Relaxed surfaces of SnMgF6 (R-3)

Miller indices refer to the conventional cell with roughly a = 5.2 Å, c = 13.9 Å. A slab's termination, or an adsorbate's site, needn't be the most stable one. Unless it was free, the lattice is the bulk crystal's, which may come from another functional.

A (01-12) slab (18 F, 3 Mg and 3 Sn atoms), relaxed in r2SCAN+rVV10:
24
Lattice="5.1933 0 0 0 5.5164 0 0 0 25.6358" pbc="T T F"
F 4.624 0.551 7.189
F 1.161 2.278 8.612
F 1.627 5.031 8.646
Sn 0.041 0.67 8.98
Mg 2.6 3.446 9.189
F 3.71 1.875 9.436
F 4.184 4.551 9.461
F 0.566 0.792 10.893
F 1.929 3.565 10.982
F 4.154 2.577 12.368
F 3.618 5.327 12.38
Mg 0 0.941 12.818
Sn 2.597 3.699 12.818
F 1.575 2.071 13.256
F 1.04 4.821 13.267
F 4.628 1.09 14.742
F 3.264 3.833 14.654
F 1.483 0.007 16.199
F 1.009 2.847 16.175
Mg 2.594 3.952 16.446
Sn 5.153 1.212 16.656
F 3.566 2.367 16.989
F 4.032 5.12 17.024
F 0.569 1.331 18.447

A (0001) slab (36 F, 6 Mg and 6 Sn atoms), relaxed in r2SCAN+rVV10:
48
Lattice="5.1933 0 0 0 8.9951 0 0 0 28.2111" pbc="T T F"
F 1.696 3.108 8.548
F 1.645 0.28 8.613
F 4.269 1.355 8.583
F 4.197 4.376 8.603
F 1.64 5.924 8.593
F 4.512 7.425 8.571
Sn 2.592 1.763 9.504
Sn 5.16 5.763 9.467
Mg 5.185 8.918 9.568
F 3.386 0.114 10.616
F 0.878 7.457 10.641
F 0.916 1.539 10.715
F 3.689 6.214 10.759
F 3.52 2.804 10.878
F 0.663 4.515 10.858
Mg 2.576 7.479 11.751
Mg 0.016 3.015 11.899
F 2.014 5.98 12.933
F 4.144 7.803 12.946
F 1.564 8.759 12.915
F 4.598 1.525 13.022
F 1.644 3.17 12.994
F 4.233 4.274 13.049
Sn 0 0 14.106
Sn 2.597 4.498 14.106
F 0.961 4.721 15.163
F 3.549 5.825 15.217
F 0.595 7.47 15.189
F 3.629 0.236 15.296
F 1.049 1.192 15.265
F 3.18 3.015 15.278
Mg 5.178 5.98 16.312
Mg 2.617 1.516 16.46
F 1.673 6.191 17.333
F 4.53 4.48 17.353
F 1.505 2.782 17.452
F 4.277 7.456 17.497
F 4.315 1.538 17.57
F 1.807 8.882 17.595
Mg 0.008 0.077 18.643
Sn 0.033 3.232 18.744
Sn 2.601 7.232 18.707
F 0.681 1.57 19.64
F 3.554 3.071 19.619
F 0.996 4.619 19.608
F 0.925 7.64 19.628
F 3.548 8.715 19.598
F 3.497 5.887 19.663

A (01-12) slab (30 F, 5 Mg and 5 Sn atoms), relaxed in r2SCAN+rVV10 with the first 14 atoms held:
40
Lattice="5.1933 0 0 0 5.5164 0 0 0 33.1861" pbc="T T F"
F 1.613 2.031 13.273
F 0.988 4.779 13.27
F 4.569 1.1 14.71
F 3.221 3.853 14.701
F 1.608 0.174 16.14
F 0.984 2.923 16.138
Sn 0 1.254 16.593
Mg 2.597 4.013 16.593
F 3.585 2.335 17.046
F 4.21 5.102 17.048
F 0.625 1.409 18.476
F 1.972 4.172 18.486
F 3.58 0.478 19.913
F 4.205 3.246 19.916
F 4.615 0.557 7.194
F 1.155 2.277 8.627
F 1.614 5.026 8.663
Sn 0.03 0.671 8.986
Mg 2.588 3.446 9.219
F 3.704 1.876 9.451
F 4.173 4.555 9.47
F 0.56 0.79 10.899
F 1.932 3.552 11.016
F 4.166 2.595 12.401
F 3.591 5.331 12.401
Mg 5.192 0.935 12.804
Sn 2.589 3.694 12.859
Sn 2.604 4.331 20.327
Mg 0.002 1.574 20.382
F 1.602 2.694 20.785
F 1.027 5.43 20.786
F 3.261 4.473 22.17
F 4.633 1.719 22.287
F 1.49 0.633 23.735
F 1.021 3.47 23.716
Mg 2.605 4.579 23.967
Sn 5.163 1.838 24.2
F 3.579 2.999 24.523
F 4.039 0.231 24.559
F 0.578 1.952 25.992
